Relaxed point defects in ZnSb2O4 (P42/mbc)

Each is one defect in a periodic cell, named by the atoms that it adds and removes. Nearby atoms may have rearranged, and its site needn't be the most stable one. Unless it was free, the lattice is the bulk crystal's, which may come from another functional.

One interstitial Sb atom (O32Sb17Zn8, charge +3), loosely relaxed in r2SCAN:
57
Lattice="0 8.5559 -5.9516 8.5559 0 -5.9516 -8.5559 0 -5.9516" pbc="T T T"
Sb 1.481 7.031 -14.837
O -3.082 7.648 -14.786
Zn 4.295 8.447 -13.363
Zn -0.049 4.232 -13.293
O -1.53 5.723 -13.312
O 2.735 7.039 -13.283
Zn -4.004 8.443 -13.245
O 0.781 5.459 -11.85
Sb 7.018 7.051 -11.915
Sb 2.744 5.728 -11.787
Sb -1.426 7.002 -11.778
O -3.386 7.258 -11.752
O 5.07 7.349 -11.8
O -1.056 3.031 -11.665
O -3.019 1.688 -10.53
O 1.482 2.637 -10.422
O 7.032 5.78 -10.366
O 2.673 7.16 -10.384
Sb -1.06 1.579 -10.326
Zn 0.102 4.36 -10.333
O -1.511 5.661 -10.288
O -5.702 6.893 -10.337
Zn -4.225 8.454 -10.312
Zn 4.426 8.506 -10.253
O 2.902 0.607 -8.97
O -0.985 2.942 -8.856
O 7.401 3.467 -8.885
O 1.215 5.185 -8.859
Sb -2.938 5.712 -8.896
Sb 5.703 5.689 -8.869
Sb 1.374 7.147 -8.855
Sb 2.699 2.555 -8.765
Sb -5.799 3.235 -8.819
O -7.204 4.999 -8.775
O -3.046 7.652 -8.832
O 5.911 1.422 -7.426
O -7.123 2.685 -7.422
O 1.237 2.66 -7.395
Zn 0.092 4.459 -7.362
O -1.629 5.612 -7.372
O 2.731 7.226 -7.372
Sb -0.639 1.573 -7.346
O -2.706 1.473 -7.228
O 3.58 1.504 -6.296
Sb 5.288 2.837 -6.201
Sb -6.87 1.309 -6.006
O -4.924 1.275 -6.014
O -1.019 2.975 -5.966
Sb 2.762 5.726 -5.996
Sb -3.185 2.796 -5.858
O 0.789 5.589 -5.879
Sb 1.878 1.32 -5.297
O 1.696 3.169 -4.571
Zn -0.029 4.324 -4.428
O -2.942 1.597 -4.292
O 2.885 1.153 -3.53
Sb -1.407 1.523 -3.025
